Relaxed surfaces of HfCa2Y2Si3O13 (P-1)

Miller indices refer to the conventional cell with roughly a = 9.4 Å, b = 9.3 Å, c = 6.7 Å, alpha = 90.2°, beta = 89.8°, gamma = 120.0°. A slab's termination, or an adsorbate's site, needn't be the most stable one. Unless it was free, the lattice is the bulk crystal's, which may come from another functional.

A (001) slab (8 Ca, 4 Hf, 52 O, 12 Si and 8 Y atoms), relaxed in r2SCAN+rVV10:
84
Lattice="9.4813 0 0 -4.6769 8.1749 0 0 0 28.4341" pbc="T T F"
Ca 4.696 2.822 7.89
O 3.009 1.043 8.023
O 3.975 5.075 8.026
O 7.124 2.081 8.1
O 9.364 0.196 9.126
O -0.646 6.879 9.237
Si 3.664 0.27 9.298
Y 1.193 1.869 9.343
Ca 5.76 6.318 9.315
Y 7.256 0.144 9.385
Si 7.383 3.036 9.389
O -0.713 3.889 9.411
Si 3.158 4.899 9.408
O 1.644 5.493 9.444
O 5.984 3.877 9.577
O 5.015 1.139 9.678
O 3.232 3.268 9.728
O 2.557 0.513 10.467
Hf -0.071 5.462 10.637
O 4.035 5.616 10.58
O 7.322 2.034 10.679
Hf 4.89 2.755 11.095
O -2.421 6.022 11.166
O 0.907 2.423 11.4
O 2.236 7.66 11.425
O 1.533 4.93 12.121
O -0.195 7.008 12.197
O -1.031 4.269 12.284
O 3.31 2.963 12.425
Si -2.465 5.017 12.449
O 5.311 1.321 12.537
Si 1.727 3.335 12.451
O 5.735 4.032 12.468
Si 1.094 7.952 12.531
Y 3.596 6.26 12.62
Y -2.427 7.988 12.553
Ca -0.959 1.839 12.662
O 4.941 7.921 12.713
O -2.444 5.966 13.771
O 1.05 3.024 13.899
O 1.808 7.437 13.909
Ca 0.104 5.372 14.101
Ca 4.737 2.784 14.333
O 3.033 0.719 14.525
O 3.791 5.132 14.536
O 7.284 2.19 14.663
O -0.1 0.234 15.721
Y 1.244 1.896 15.814
Ca 5.8 6.317 15.772
Si 3.747 0.203 15.903
Y 7.267 0.168 15.881
O -0.471 6.834 15.897
Si 7.305 3.139 15.985
O -0.894 4.124 15.966
Si 3.114 4.821 15.983
O 1.531 5.193 16.009
O 5.036 1.148 16.238
O 5.872 3.887 16.15
O 3.307 3.225 16.313
O 2.605 0.496 17.01
O 3.933 5.733 17.034
O 7.262 2.134 17.268
Hf -0.049 5.401 17.34
Hf 4.912 2.694 17.797
O -2.482 6.122 17.755
O 0.806 2.54 17.854
O 2.284 7.643 17.967
O 1.608 4.888 18.706
O -0.174 7.017 18.757
O -1.143 4.279 18.857
O 3.197 2.662 18.99
Si 1.683 3.256 19.027
O 5.553 4.267 19.024
Si -2.542 5.119 19.045
Y -2.416 8.011 19.049
Ca -0.92 1.838 19.119
Y 3.648 6.286 19.091
Si 1.176 7.886 19.136
O 5.486 1.276 19.198
O -4.523 7.959 19.308
O -2.283 6.074 20.334
O 0.866 3.081 20.408
O 1.832 7.113 20.411
Ca 0.144 5.334 20.544

A (001) slab (12 Ca, 6 Hf, 78 O, 18 Si and 12 Y atoms), relaxed in r2SCAN+rVV10 with the first 50 atoms held:
126
Lattice="9.4813 0 0 -4.6769 8.1749 0 0 0 34.994" pbc="T T F"
O 1.041 2.845 13.822
O -2.563 5.992 13.824
O 1.858 7.521 13.861
Ca 4.728 2.73 14.21
Ca 0.113 5.426 14.224
O 2.982 0.635 14.573
O 7.404 2.164 14.61
O 3.799 5.311 14.612
O -0.083 0.151 15.81
Y 7.271 0.176 15.844
Y 1.235 1.842 15.812
Si 3.752 0.193 15.946
Si 7.37 3.133 15.908
Ca 5.797 6.27 15.86
O 5.913 3.864 15.974
O -0.863 4.146 15.972
Si 3.128 4.794 15.996
O -0.441 6.837 16.006
O 5.062 1.164 16.107
O 3.293 3.16 16.088
O 1.571 5.213 16.095
O 2.682 0.568 17.103
O 7.263 2.152 17.207
O 4.039 5.35 17.219
Hf 4.906 2.78 17.532
Hf -0.029 5.357 17.462
O 0.838 2.787 17.775
O -2.386 5.985 17.787
O 2.195 7.569 17.891
O 3.306 2.924 18.899
O 1.584 4.977 18.906
O -0.185 6.973 18.887
O 5.318 1.3 18.988
Si 1.749 3.343 18.998
O 5.74 3.99 19.021
O -1.036 4.273 19.02
Si 1.125 7.943 19.048
Ca -0.92 1.867 19.133
Si -2.493 5.004 19.086
Y 3.641 6.294 19.182
O -4.521 7.986 19.184
Y -2.394 7.96 19.15
O 1.077 2.826 20.382
O -2.527 5.973 20.384
O 1.894 7.502 20.421
Ca 4.764 2.711 20.77
Ca 0.149 5.407 20.784
O 3.019 0.616 21.133
O 7.44 2.145 21.17
O 3.836 5.292 21.172
Ca 4.661 2.834 7.859
O 2.973 0.995 8.024
O 7.097 2.122 8.056
O 3.931 5.139 8.052
O 9.321 0.201 9.135
Y 7.208 0.192 9.346
Si 3.641 0.277 9.326
Y 1.178 1.867 9.304
Si 7.347 3.082 9.346
O -0.628 6.897 9.322
O -0.792 3.976 9.383
Si 3.132 4.882 9.428
Ca 5.716 6.327 9.366
O 5.939 3.905 9.529
O 1.615 5.436 9.512
O 4.988 1.177 9.645
O 3.217 3.239 9.66
O 2.526 0.546 10.489
O 7.291 2.074 10.634
O 4.03 5.491 10.65
Hf -0.081 5.441 10.698
Hf 4.867 2.806 11.044
O -2.457 6.028 11.216
O 0.852 2.655 11.264
O 2.186 7.638 11.358
O 1.535 4.984 12.269
O -0.22 7.01 12.256
O 3.283 2.97 12.382
Si 1.708 3.366 12.436
O -1.045 4.317 12.376
O 5.282 1.328 12.464
O 5.739 4.004 12.478
Si -2.497 5.034 12.509
Si 1.08 7.965 12.492
Ca -0.946 1.894 12.594
Y 3.59 6.317 12.637
O -4.564 7.999 12.629
Y -2.443 7.985 12.584
O -0.041 0.138 22.365
Y 7.32 0.152 22.41
Y 1.287 1.82 22.357
Ca 5.823 6.243 22.4
Si 3.797 0.172 22.502
Si 7.374 3.103 22.485
O -0.862 4.133 22.516
O -0.405 6.809 22.53
O 5.922 3.82 22.618
Si 3.169 4.771 22.558
O 1.594 5.167 22.612
O 5.097 1.126 22.738
O 3.342 3.153 22.725
O 2.69 0.499 23.636
O 4.025 5.482 23.73
O 7.334 2.108 23.777
Hf 0.01 5.331 23.95
O 0.846 2.645 24.344
Hf 4.958 2.696 24.296
O -2.414 6.063 24.36
O 2.351 7.591 24.505
O 1.66 4.898 25.334
O -0.111 6.96 25.348
O 3.262 2.701 25.482
O -1.062 4.232 25.465
Ca -0.839 1.81 25.628
Si 1.745 3.255 25.566
O 5.669 4.161 25.611
Si -2.47 5.055 25.648
Y -2.331 7.945 25.648
O 5.505 1.24 25.672
Y 3.699 6.27 25.69
Si 1.236 7.86 25.668
O -4.444 7.936 25.859
O 0.946 2.998 26.942
O -2.22 6.015 26.938
O 1.904 7.141 26.97
Ca 0.216 5.303 27.135
